Relaxed structures from a DFT study of one Sn atom on free-standing graphene with a six-atom hole (one ring) whose 6 rim atoms are replaced by O

They can include metastable forms and reference structures, such as a clean host or a free molecule. Learned potentials proposed many of the starting structures, and made any amorphous part.

A slab (C60O6Sn), relaxed in r2SCAN+rVV10:
67
Lattice="14.7285 0 0 -7.3642 12.7552 0 0 0 14" pbc="T T F"
C 3.641 0.678 5.776
C 6.122 0.68 5.781
C 8.604 0.68 5.781
C 11.085 0.678 5.776
O 2.446 1.385 5.77
C 4.885 1.375 5.78
C 7.363 1.394 5.783
C 9.84 1.375 5.78
O 12.28 1.385 5.77
O -0.002 2.797 5.771
C 2.43 2.775 5.777
C 4.897 2.801 5.783
C 7.363 2.801 5.786
C 9.829 2.801 5.782
C 12.296 2.775 5.775
C -1.212 3.479 5.775
C 1.209 3.479 5.776
C 3.655 3.504 5.781
C 6.123 3.51 5.787
C 8.603 3.51 5.786
C 11.07 3.504 5.779
C -1.23 4.905 5.775
C 1.228 4.905 5.777
C 3.672 4.923 5.782
C 6.129 4.938 5.79
C 8.596 4.938 5.788
C 11.053 4.923 5.779
C -2.45 5.629 5.776
C -0.001 5.628 5.775
C 2.448 5.629 5.779
C 4.91 5.641 5.786
C 9.815 5.641 5.783
C 7.363 5.658 5.795
C -0.001 7.044 5.773
C -2.453 7.06 5.773
C 2.45 7.06 5.776
C 4.913 7.072 5.785
C 7.363 7.074 5.802
C 9.813 7.072 5.781
C -3.691 7.778 5.774
C -1.235 7.764 5.771
C 1.232 7.764 5.773
C 3.688 7.778 5.777
C 6.133 7.796 5.797
C 8.592 7.796 5.795
C -3.704 9.196 5.767
C -1.24 9.192 5.77
C 1.237 9.192 5.771
C 3.701 9.196 5.77
C 6.139 9.22 5.802
C 8.587 9.22 5.801
C -4.928 9.926 5.772
C -2.466 9.901 5.768
C -0.001 9.901 5.773
C 2.463 9.901 5.77
C 4.926 9.926 5.774
O -4.917 11.313 5.754
C -2.478 11.327 5.773
C -0.001 11.309 5.776
C 2.475 11.327 5.774
O 4.914 11.313 5.756
C -3.721 12.025 5.77
C -1.242 12.022 5.778
C 1.239 12.022 5.778
C 3.718 12.025 5.771
O 7.363 9.916 5.859
Sn 7.364 11.203 8.246

A slab (C60O6Sn), relaxed in r2SCAN+rVV10:
67
Lattice="14.7285 0 0 -7.3642 12.7552 0 0 0 14" pbc="T T F"
O 12.28 1.418 5.598
O -0.005 2.828 5.647
O 7.359 9.93 5.645
O 4.915 11.339 5.596
C 3.639 0.706 5.662
C 6.119 0.708 5.671
C 8.599 0.711 5.691
O 2.443 1.413 5.656
C 4.882 1.402 5.667
C 7.361 1.421 5.676
C 9.832 1.41 5.717
C 2.426 2.803 5.657
C 4.893 2.83 5.667
C 7.36 2.83 5.675
C 9.825 2.831 5.68
C 12.294 2.809 5.659
C -1.214 3.51 5.658
C 1.207 3.508 5.654
C 3.654 3.532 5.662
C 6.12 3.538 5.669
C 8.597 3.539 5.672
C 11.067 3.533 5.675
C -1.233 4.935 5.661
C 1.225 4.934 5.657
C 3.67 4.951 5.663
C 6.126 4.965 5.665
C 8.592 4.966 5.666
C 11.05 4.951 5.672
C -2.454 5.658 5.664
C -0.004 5.657 5.658
C 2.445 5.658 5.662
C 4.907 5.669 5.664
C 7.36 5.685 5.662
C 9.812 5.669 5.667
C -2.457 7.089 5.661
C -0.005 7.073 5.66
C 2.448 7.088 5.667
C 4.91 7.1 5.665
C 7.36 7.101 5.659
C 9.81 7.1 5.661
C -3.695 7.806 5.66
C -1.238 7.792 5.661
C 1.228 7.792 5.663
C 3.686 7.806 5.672
C 6.131 7.822 5.661
C 8.589 7.823 5.657
C -3.711 9.226 5.659
C -1.245 9.22 5.665
C 1.233 9.219 5.668
C 3.703 9.224 5.673
C 6.15 9.248 5.656
C 8.571 9.25 5.652
C -2.471 9.928 5.663
C -0.004 9.927 5.671
C 2.461 9.926 5.677
C 4.93 9.949 5.656
C -4.938 9.954 5.655
O -4.922 11.344 5.654
C -0.003 11.337 5.673
C 2.468 11.347 5.714
C -2.482 11.355 5.665
C -1.246 12.05 5.67
C 1.234 12.046 5.689
C -3.726 12.052 5.661
C 11.094 0.716 5.76
C 3.73 12.041 5.759
Sn 11.034 0.001 8.404

A slab (C60O6Sn), relaxed in r2SCAN+rVV10:
67
Lattice="14.7285 0 0 -7.3642 12.7552 0 0 0 14" pbc="T T F"
Sn 0.012 0 7.005
C 3.651 0.698 7.005
C 6.122 0.708 6.989
C 8.6 0.708 6.979
C 11.072 0.699 6.988
O 2.432 1.406 7.007
C 4.886 1.407 6.998
C 7.362 1.419 6.982
C 9.838 1.408 6.983
O 12.291 1.407 6.992
O -0.003 2.812 7.005
C 2.427 2.815 7.008
C 4.895 2.829 7.001
C 7.361 2.831 6.989
C 9.827 2.829 6.989
C 12.294 2.816 6.998
C -1.225 3.514 7.005
C 1.22 3.513 7.008
C 3.66 3.531 7.007
C 6.125 3.538 6.998
C 8.597 3.539 6.992
C 11.064 3.531 6.998
C -1.229 4.938 7.011
C 1.224 4.938 7.01
C 3.672 4.951 7.01
C 6.13 4.963 7.005
C 8.592 4.963 7.003
C 11.051 4.952 7.008
C -2.453 5.658 7.014
C -0.002 5.657 7.012
C 2.447 5.659 7.011
C 4.908 5.67 7.01
C 7.362 5.68 7.007
C 9.816 5.669 7.01
C -2.457 7.088 7.019
C -0.002 7.076 7.012
C 2.452 7.087 7.008
C 4.912 7.098 7.01
C 7.362 7.1 7.012
C 9.812 7.098 7.018
C -3.692 7.804 7.021
C -1.233 7.794 7.016
C 1.229 7.793 7.007
C 3.687 7.806 7.007
C 6.136 7.819 7.011
C 8.588 7.819 7.016
C -3.705 9.226 7.02
C -1.239 9.218 7.01
C 1.234 9.218 7
C 3.699 9.225 7.001
C 6.14 9.245 7.008
C 8.584 9.243 7.015
C -4.935 9.941 7.017
C -2.469 9.928 7.013
C -0.003 9.926 6.999
C 2.464 9.928 6.995
C 4.932 9.942 7.001
O 7.363 9.945 7.01
C -2.479 11.349 7.005
C -0.003 11.338 6.989
C 2.473 11.35 6.987
O -4.933 11.351 7.015
O 4.926 11.35 6.996
C -1.241 12.049 6.993
C 1.237 12.049 6.982
C -3.713 12.058 7.009
C 3.708 12.058 6.99
